Relaxed point defects in ScAlN2 (Pna21)

Each is one defect in a periodic cell, named by the atoms that it adds and removes. Nearby atoms may have rearranged, and its site needn't be the most stable one. Unless it was free, the lattice is the bulk crystal's, which may come from another functional.

One N vacancy (Al40N79Sc40, charge +2, atomic moments summing to 0.4 μB), loosely relaxed in r2SCAN:
159
Lattice="5.7579 6.7583 -9.9673 5.7579 -6.7583 -9.9673 -11.5159 6.7583 -4.9837" pbc="T T T"
Sc 2.36 4.209 -22.416
Sc -0.515 5.892 -22.443
N 5.399 2.632 -20.432
N 2.312 4.334 -20.268
N -0.551 5.809 -20.292
Sc 3.399 2.526 -19.924
Sc 0.554 7.597 -19.92
Sc -2.336 9.328 -19.918
Al 0.447 4.23 -19.846
Al -2.408 5.938 -19.843
N 0.344 4.116 -17.966
N 6.089 4.115 -17.952
N 3.207 6.028 -17.955
N -2.484 6.064 -17.963
N 8.994 -0.741 -17.938
N 0.578 0.934 -17.795
N -2.279 2.405 -17.79
N 3.448 2.406 -17.775
N 0.583 7.735 -17.789
N -2.289 9.2 -17.783
N 6.322 0.935 -17.738
Sc -3.312 4.228 -17.55
Al 2.439 0.838 -17.352
Al 8.191 0.843 -17.351
Al -0.41 2.51 -17.365
Sc 2.345 4.208 -17.439
Sc -0.499 5.932 -17.422
Al -3.293 7.633 -17.353
Sc -3.409 10.988 -17.43
Al 5.31 2.522 -17.345
N -3.199 0.723 -15.491
N 2.525 0.727 -15.47
N 8.319 0.765 -15.472
N -0.334 2.638 -15.482
N 5.402 2.648 -15.464
Al -5.309 4.253 -15.462
N -3.219 7.498 -15.472
N 2.52 7.49 -15.452
N -0.338 9.403 -15.466
N -3.46 4.327 -15.322
N 2.297 4.334 -15.286
N -0.584 5.799 -15.273
N -3.444 11.093 -15.279
N 8.062 -2.413 -15.178
N 5.179 -0.956 -15.162
Sc -5.198 0.811 -14.993
Sc 6.313 0.868 -14.956
Sc -2.326 2.527 -14.996
Sc -5.214 7.611 -14.985
Sc 0.536 0.838 -14.926
Sc 3.401 2.54 -14.948
Al 0.436 4.229 -14.855
Al 6.188 4.235 -14.86
Al -2.45 5.902 -14.876
Sc 0.528 7.594 -14.919
Sc -2.334 9.301 -14.938
Al -5.312 10.985 -14.86
Al 6.193 -2.521 -14.763
Al -2.433 -0.86 -14.848
Al 3.279 -0.851 -14.83
Al 3.303 5.897 -14.849
N -2.533 -0.729 -12.971
N 3.176 -0.722 -12.952
N 0.336 4.117 -12.974
N 6.114 4.119 -12.977
N -2.583 5.967 -12.99
N 3.212 6.012 -12.966
N -5.394 10.855 -12.98
N 0.321 -2.653 -12.949
N 6.117 -2.629 -12.787
N -5.158 0.962 -12.834
N 0.561 0.971 -12.777
N 6.348 0.982 -12.789
N -2.306 2.44 -12.82
N 3.453 2.423 -12.789
N -5.208 7.689 -12.814
N 0.56 7.699 -12.773
N -2.314 9.15 -12.788
Sc 5.176 -0.755 -12.551
Sc 2.319 -2.544 -12.453
Sc -3.414 4.17 -12.494
Sc -6.3 5.934 -12.534
Sc 5.207 5.902 -12.461
Al 5.301 -4.297 -12.382
Sc -0.536 -0.83 -12.436
Al -3.294 0.859 -12.366
Al -6.288 2.344 -12.37
Al -0.439 2.536 -12.351
Al 5.319 2.544 -12.366
Sc 2.33 4.211 -12.441
Sc -0.555 5.905 -12.45
Al -3.328 7.587 -12.369
Al -6.189 9.28 -12.368
Al 2.419 0.879 -12.344
Al 2.424 7.588 -12.347
Al -0.449 9.267 -12.344
N -6.081 2.671 -10.573
N 5.402 -4.143 -10.47
N -3.22 0.749 -10.488
N 2.524 0.751 -10.463
N 5.408 2.647 -10.483
N -0.364 2.651 -10.467
N -3.234 7.471 -10.494
N 2.514 7.479 -10.463
N -6.08 9.389 -10.491
N -3.462 4.33 -10.384
N -6.33 5.77 -10.416
N 2.284 -2.418 -10.293
N 5.176 -0.972 -10.298
N -0.58 -0.948 -10.284
N 2.29 4.333 -10.279
N -0.59 5.788 -10.299
N 5.18 5.793 -10.288
Sc 3.386 -4.221 -10.005
Sc -5.225 7.569 -9.978
Sc -8.077 9.276 -9.985
Al 0.412 -2.527 -9.867
Al -2.448 -0.852 -9.868
Al 3.291 -0.851 -9.896
Sc 0.521 0.849 -9.938
Sc -2.347 2.55 -9.93
Sc 3.41 2.556 -9.941
Al -5.31 4.242 -9.9
Al -8.186 5.888 -9.902
Al -2.451 5.887 -9.877
Al 3.308 5.894 -9.861
Sc 0.512 7.578 -9.946
Al 0.426 4.235 -9.846
N 3.248 -0.723 -8.005
N -5.408 4.115 -8.03
N 0.34 4.126 -7.952
N -8.257 6.013 -8.021
N -2.542 5.993 -7.99
N 3.438 -4.326 -7.847
N 0.569 0.968 -7.77
N -2.301 2.436 -7.769
N 3.447 2.443 -7.772
Sc 2.319 -2.532 -7.487
Sc -0.556 -0.833 -7.465
Al -3.315 0.859 -7.364
Al 2.441 0.863 -7.377
Al -6.184 2.537 -7.372
Sc -3.427 4.21 -7.42
Sc 2.33 4.229 -7.424
Sc -6.281 5.913 -7.437
Sc -0.559 5.911 -7.413
Al -9.047 7.595 -7.406
Al -0.436 2.539 -7.328
N 2.543 0.722 -5.502
N -0.341 2.661 -5.423
N 2.298 -2.427 -5.338
N -0.585 -0.957 -5.307
N -3.465 4.328 -5.277
N -6.325 5.796 -5.3
Sc 0.543 0.821 -4.984
Sc -2.359 2.528 -4.956
Al -5.336 4.227 -4.856
N 0.586 0.934 -2.815
N -2.317 2.409 -2.793

One Sc vacancy (Al40N80Sc39, charge -3), loosely relaxed in r2SCAN:
159
Lattice="5.7579 6.7583 -9.9673 5.7579 -6.7583 -9.9673 -11.5159 6.7583 -4.9837" pbc="T T T"
Sc -0.494 5.991 -22.712
Sc 2.361 4.201 -22.428
N 5.417 2.622 -20.476
N 2.312 4.31 -20.269
N -0.596 5.764 -20.326
Sc 0.521 7.57 -20.137
Sc -2.369 9.31 -19.95
Sc 3.425 2.532 -19.93
Al 0.418 4.236 -19.886
Al -2.432 5.887 -19.893
N 8.927 -0.731 -17.97
N 0.35 4.107 -17.989
N 6.101 4.093 -17.989
N -2.542 6.018 -17.998
N 3.232 6.005 -17.985
N 0.559 0.954 -17.765
N 6.32 0.962 -17.774
N -2.316 2.447 -17.809
N 3.45 2.413 -17.77
N 0.576 7.712 -17.821
N -2.312 9.19 -17.784
Sc 2.337 4.218 -17.454
Sc -0.533 5.932 -17.511
Al -0.459 2.537 -17.35
Sc -3.432 4.22 -17.441
Al -3.309 7.61 -17.38
Sc -3.427 10.991 -17.448
Al 2.428 0.849 -17.344
Al 8.194 0.852 -17.342
Al 5.319 2.528 -17.343
N -3.041 0.735 -15.508
N 2.512 0.728 -15.464
N 8.271 0.727 -15.467
N -0.352 2.66 -15.474
N 5.405 2.655 -15.46
N -3.201 7.493 -15.498
N 2.546 7.475 -15.51
N -0.325 9.386 -15.506
N 8.044 -2.429 -15.328
N 5.168 -0.958 -15.312
N 2.308 4.342 -15.286
N -3.48 4.366 -15.295
N -0.577 5.797 -15.324
N -3.449 11.076 -15.298
Sc 0.49 0.84 -14.968
Sc 6.283 0.832 -14.959
Sc -2.404 2.506 -14.957
Sc 3.401 2.541 -14.956
Sc 0.548 7.576 -14.998
Sc -2.324 9.298 -14.985
Al 6.185 -2.535 -14.884
Al 3.306 -0.864 -14.867
Al -2.467 -0.843 -14.856
Al -5.347 4.218 -14.865
Al 0.429 4.236 -14.876
Al -2.439 5.898 -14.882
Al 3.355 5.905 -14.865
Sc -5.196 7.581 -14.947
Al -5.318 10.947 -14.853
Al 6.171 4.267 -14.845
N 0.382 -2.679 -12.984
N 6.095 -2.635 -13.017
N -2.525 -0.75 -12.967
N 3.226 -0.745 -12.986
N -5.426 4.123 -12.97
N 0.357 4.119 -12.991
N 6.077 4.169 -12.958
N -2.528 6.023 -12.993
N 3.292 6.023 -12.984
N -5.364 10.836 -12.968
N 0.571 0.955 -12.804
N 6.334 0.961 -12.817
N -2.312 2.427 -12.776
N 3.458 2.418 -12.802
N -5.171 7.708 -12.792
N 0.585 7.692 -12.835
N -2.283 9.162 -12.817
Sc -0.524 -0.865 -12.494
Sc 5.227 -0.846 -12.45
Sc -3.429 4.214 -12.479
Sc 2.368 4.234 -12.475
Sc -6.304 5.926 -12.471
Sc -0.532 5.918 -12.474
Sc 2.383 -2.579 -12.443
Al -3.329 0.846 -12.375
Al 2.444 0.848 -12.384
N -5.183 0.96 -12.434
Al -6.188 2.518 -12.352
Al -0.444 2.53 -12.389
Al 5.333 2.541 -12.379
Al -3.306 7.61 -12.376
Al 2.458 7.592 -12.394
Al -6.186 9.28 -12.372
Al -0.419 9.257 -12.39
Al 5.351 -4.25 -12.327
Sc 5.271 6.009 -12.22
N 5.329 -4.001 -10.525
N -3.16 0.722 -10.471
N 2.531 0.733 -10.504
N -0.359 2.642 -10.509
N 5.434 2.591 -10.501
N 2.509 7.447 -10.524
N -3.228 7.498 -10.493
N -6.116 9.383 -10.492
N -6.155 2.697 -10.446
N 2.316 -2.443 -10.303
N -0.558 -0.989 -10.328
N 5.183 -0.92 -10.297
N 2.255 4.304 -10.326
N -3.476 4.353 -10.313
N -6.349 5.822 -10.318
N -0.591 5.801 -10.314
N 5.078 5.626 -10.194
Sc 3.481 -4.278 -9.959
Sc 0.526 0.833 -10.012
Sc -2.358 2.538 -10
Sc 3.43 2.545 -9.996
Sc -5.233 7.595 -9.96
Sc 0.547 7.585 -9.968
Sc -8.121 9.297 -9.969
Al 0.455 -2.551 -9.899
Al -2.427 -0.873 -9.896
Al 3.314 -0.864 -9.892
Al 0.414 4.223 -9.896
Al -5.345 4.256 -9.874
Al -8.22 5.915 -9.893
Al -2.456 5.905 -9.886
Al 3.27 5.865 -9.881
N 3.213 -0.739 -8.014
N -5.421 4.143 -7.989
N 0.33 4.115 -8.017
N -8.313 6.027 -8.026
N -2.542 6.028 -8.003
N 0.577 0.965 -7.871
N 3.449 -4.343 -7.775
N -2.309 2.419 -7.839
N 3.467 2.417 -7.848
Sc 2.341 -2.553 -7.496
Sc -0.526 -0.842 -7.522
Sc -3.419 4.211 -7.494
Sc 2.342 4.212 -7.497
Sc -0.541 5.918 -7.488
Al -3.325 0.843 -7.437
Al 2.439 0.858 -7.419
Al -6.186 2.516 -7.435
Al -0.441 2.519 -7.417
Sc -6.337 5.929 -7.44
Al -9.104 7.621 -7.334
N 2.526 0.739 -5.547
N -0.345 2.637 -5.546
N -0.576 -0.966 -5.413
N 2.278 -2.41 -5.335
N -3.439 4.323 -5.343
N -6.315 5.753 -5.286
Sc 0.525 0.822 -4.99
Sc -2.333 2.522 -5.002
Al -5.299 4.204 -4.901
N 0.595 0.984 -2.917
N -2.3 2.392 -2.872
